Relaxed surfaces of GeAs2InGa (Imm2)

Miller indices refer to the conventional cell with roughly a = 4.1 Å, b = 20.6 Å, c = 5.8 Å. A slab's termination, or an adsorbate's site, needn't be the most stable one. Unless it was free, the lattice is the bulk crystal's, which may come from another functional.

A (010) slab (8 As, 4 Ga, 4 Ge and 4 In atoms), relaxed in r2SCAN+rVV10 with the first 8 atoms held:
20
Lattice="4.0929 0 0 0 5.8736 0 0 0 32.864" pbc="T T F"
Ge 0 0.018 13.329
Ge 2.046 1.374 13.329
As 2.046 2.715 15.394
In 0 4.353 15.423
Ga 2.046 1.34 17.441
As 0 5.839 17.6
As 2.046 2.902 19.329
Ga 0 4.277 19.488
As 2.046 2.723 7.105
Ga 0 3.896 7.709
Ga 2.046 1.346 9.138
As 0 5.848 9.088
As 2.046 2.691 11.24
In 0 4.331 11.262
In 2.046 1.404 21.497
As 0 5.632 21.547
Ge 2.046 2.976 23.598
Ge 0 4.326 23.655
In 2.046 1.027 25.275
As 0 5.412 25.854

A (010) slab (8 As, 4 Ga, 4 Ge and 4 In atoms), relaxed in r2SCAN+rVV10:
20
Lattice="4.0929 0 0 0 5.8736 0 0 0 33.1534" pbc="T T F"
As 0 5.772 6.928
Ga 2.046 0.976 7.736
In 0 4.436 9.247
As 2.046 2.787 9.396
Ge 0 0.056 11.403
Ge 2.046 1.424 11.464
As 2.046 2.765 13.522
In 0 4.405 13.511
Ga 2.046 1.384 15.566
As 0 0.008 15.699
As 2.046 2.945 17.454
Ga 0 4.321 17.588
In 2.046 1.468 19.642
As 0 5.702 19.631
Ge 0 4.361 21.689
Ge 2.046 2.992 21.75
As 0 5.724 23.757
In 2.046 1.499 23.907
Ga 0 3.913 25.417
As 2.046 2.835 26.225

A (152) slab (20 As, 10 Ga, 10 Ge and 10 In atoms), relaxed in r2SCAN+rVV10 with the first 10 atoms held:
50
Lattice="10.0751 0 0 3.276 11.8777 0 0 0 22.8122" pbc="T T F"
As 3.245 1.277 11.307
As 3.196 8.386 11.297
In 5.863 1.233 11.441
Ga 2.444 3.608 11.369
As 6.68 5.802 11.352
Ga 9.144 5.978 11.366
In 5.814 8.291 11.401
Ge 12.489 10.718 11.391
As 10.055 3.707 11.516
Ge 10.036 10.672 11.471
As 9.819 3.606 6.874
As 9.816 10.763 6.931
Ge 3.187 0.87 6.958
As 3.142 8.003 7.051
As 6.508 5.905 7.198
In 2.248 3.299 7.61
Ge 5.53 0.909 7.718
Ga 8.868 5.622 7.734
In 12.331 10.387 7.655
Ga 5.446 8.007 7.789
As 6.599 2.48 9.213
In 9.262 2.523 9.245
As 6.559 9.613 9.24
Ge 2.496 0.081 9.265
Ga 5.746 4.813 9.267
As 10.01 7.05 9.311
Ga 2.409 7.166 9.256
In 9.185 9.557 9.259
Ge 0.044 0.06 9.427
As 3.293 4.882 9.441
As 9.967 0.06 13.416
As 3.387 4.689 13.357
As 9.991 7.214 13.379
Ga 9.261 2.43 13.496
Ga 5.845 4.779 13.466
Ge 6.735 9.492 13.538
Ge 9.18 9.534 13.488
In 2.52 0.049 13.577
As 6.78 2.51 13.562
In 2.571 7.208 13.606
Ga 5.619 0.931 15.008
Ga 2.356 3.254 14.998
In 8.904 5.548 15.064
Ge 5.582 8.035 15.076
In 12.294 10.284 15.246
As 10.088 3.286 15.661
As 6.372 5.821 15.662
As 9.692 10.581 15.658
As 3.363 1.237 15.817
Ge 3.356 8.031 16.067

A (100) slab (20 As, 10 Ga, 10 Ge and 10 In atoms), relaxed in r2SCAN+rVV10:
50
Lattice="5.8736 0 0 0 20.5421 0 0 0 22.5258" pbc="T T F"
Ge 0.331 0 6.774
As 5.659 8.283 6.881
As 5.659 12.259 6.881
As 0.025 4.341 7.003
As 0.025 16.201 7.003
In 4.659 2.035 7.479
In 4.659 18.507 7.479
Ga 4.595 6.22 7.698
Ge 4.593 10.271 7.683
Ga 4.595 14.322 7.698
Ge 1.198 0 9.128
As 2.6 2.058 9.147
In 1.28 8.167 9.13
In 1.28 12.375 9.13
As 2.6 18.484 9.147
Ga 1.174 4.082 9.158
As 2.751 6.004 9.245
As 2.751 14.539 9.245
Ga 1.174 16.46 9.158
Ge 2.791 10.271 9.268
Ge 5.823 0 11.263
In 4.202 2.069 11.263
As 5.733 4.262 11.263
Ga 4.157 6.157 11.263
As 5.564 8.206 11.263
Ge 4.238 10.271 11.263
As 5.564 12.336 11.263
Ga 4.157 14.385 11.263
As 5.733 16.28 11.263
In 4.202 18.473 11.263
As 2.751 6.004 13.281
Ge 2.791 10.271 13.257
As 2.751 14.539 13.281
Ge 1.198 0 13.398
As 2.6 2.058 13.379
Ga 1.174 4.082 13.368
In 1.28 8.167 13.396
In 1.28 12.375 13.396
Ga 1.174 16.46 13.368
As 2.6 18.484 13.379
Ga 4.595 6.22 14.828
Ge 4.593 10.271 14.842
Ga 4.595 14.322 14.828
In 4.659 2.035 15.046
In 4.659 18.507 15.046
As 0.025 4.341 15.522
As 0.025 16.201 15.522
As 5.659 8.283 15.645
As 5.659 12.259 15.645
Ge 0.331 0 15.752

A (110) slab (24 As, 12 Ga, 12 Ge and 12 In atoms), relaxed in r2SCAN+rVV10:
60
Lattice="5.8736 0 0 0 20.9459 0 0 0 26.382" pbc="T T F"
As 5.741 12.878 7.354
As 1.91 1.752 7.774
Ge 5.155 10.583 7.875
As 2.791 6.03 8.08
As 0.213 16.698 8.124
Ga 4.697 14.745 8.497
Ga 1.447 4.029 8.552
In 1.509 8.242 8.833
In 4.947 18.93 8.888
Ge 0.202 0.424 9.13
Ge 2.994 10.433 9.084
In 3.962 1.948 9.535
In 1.454 12.51 9.472
As 5.483 4.082 10.111
As 2.897 14.642 10.105
Ga 4.007 6.019 10.244
Ga 1.389 16.6 10.288
As 2.799 18.68 10.595
As 5.496 8.005 10.663
Ge 4.256 10.079 11.187
Ge 1.322 20.627 11.228
As 5.689 12.072 11.564
As 2.597 1.665 11.754
Ga 4.327 14.073 12.05
Ga 1.082 3.616 12.066
As 2.695 5.47 12.268
As 0.018 15.988 12.297
In 1.318 7.648 12.663
In 4.306 18.076 12.718
Ge 2.881 9.692 13.184
Ge 5.818 20.127 13.198
In 4.255 1.225 13.719
In 1.369 11.744 13.664
As 5.632 3.403 14.114
As 2.954 13.832 14.085
Ga 4.018 5.257 14.316
Ga 1.39 15.746 14.332
As 5.534 7.208 14.628
As 2.753 17.747 14.818
Ge 4.259 9.192 15.154
Ge 1.319 19.74 15.196
As 2.559 0.868 15.719
As 5.736 11.139 15.787
Ga 1.07 2.854 16.138
Ga 4.326 13.219 16.094
As 2.546 4.792 16.271
As 5.833 15.178 16.277
In 1.025 6.925 16.847
In 4.391 17.309 16.91
Ge 3.139 8.45 17.252
Ge 0.057 19.387 17.298
In 4.445 0.632 17.549
In 2.01 10.889 17.494
Ga 4.384 4.845 17.83
Ga 1.761 15.074 17.885
As 5.728 2.843 18.302
As 3.149 13.122 18.258
Ge 2.218 19.237 18.507
As 4.847 7.122 18.608
As 2.804 16.942 19.028
